Relaxed structures: Fm-3m Fe3Al(100) on I41/amd YSi2(001)

1 cell of Fe3Al(100) on 1 of YSi2(001), with [01-1] along [010]; the film is strained by −2.9% and −2.9% in the plane and +3.1% along its normal. The learned potential PET-MAD placed the film on the substrate, for up to three pairs of terminations. DFT then relaxed up to 6 Å on each side of the interface, with the rest of the substrate held and the rest of the film rigid, and the same atoms of each slab alone.

The interface (4 Al, 12 Fe, 8 Si and 4 Y atoms), relaxed in r2SCAN+rVV10:
28
Lattice="3.9527 0 0 0 3.9527 0 0 0 38.4" pbc="T T F"
Si 1.979 3.947 6.827
Y 0.004 1.974 7.923
Si 1.98 3.949 9.114
Si 1.98 1.973 10.364
Y 0 3.951 11.555
Si 1.976 1.976 12.672
Si 0 1.976 13.924
Y 1.973 0.001 15.156
Si 3.949 1.977 16.33
Si 3.948 0.001 17.621
Y 1.972 1.977 18.726
Si 3.948 0.001 20.024
Fe 1.972 0.001 21.295
Fe 3.948 1.977 21.287
Fe 3.948 0.001 22.871
Al 1.972 1.977 22.893
Fe 1.972 0.001 24.439
Fe 3.948 1.977 24.436
Al 3.948 0.001 26.009
Fe 1.972 1.977 25.996
Fe 1.972 0.001 27.567
Fe 3.948 1.977 27.567
Fe 3.948 0.001 29.051
Al 1.972 1.977 29.051
Fe 1.972 0.001 30.535
Fe 3.948 1.977 30.535
Al 3.948 0.001 32.019
Fe 1.972 1.977 32.019

The strained slab of Fm-3m Fe3Al(100) alone (4 Al and 12 Fe atoms), relaxed in r2SCAN+rVV10:
16
Lattice="3.9527 0 0 0 3.9527 0 0 0 24" pbc="T T F"
Fe 1.96 0.009 6.569
Fe 0.004 1.965 6.569
Fe 3.948 0 8.146
Al 1.977 1.982 8.157
Fe 1.972 0.001 9.676
Fe 3.949 1.976 9.676
Al 3.948 0 11.207
Fe 1.972 1.977 11.2
Fe 1.972 0.001 12.742
Fe 3.948 1.977 12.742
Fe 3.948 0.001 14.226
Al 1.972 1.977 14.226
Fe 1.972 0.001 15.71
Fe 3.948 1.977 15.71
Al 3.948 0.001 17.194
Fe 1.972 1.977 17.194
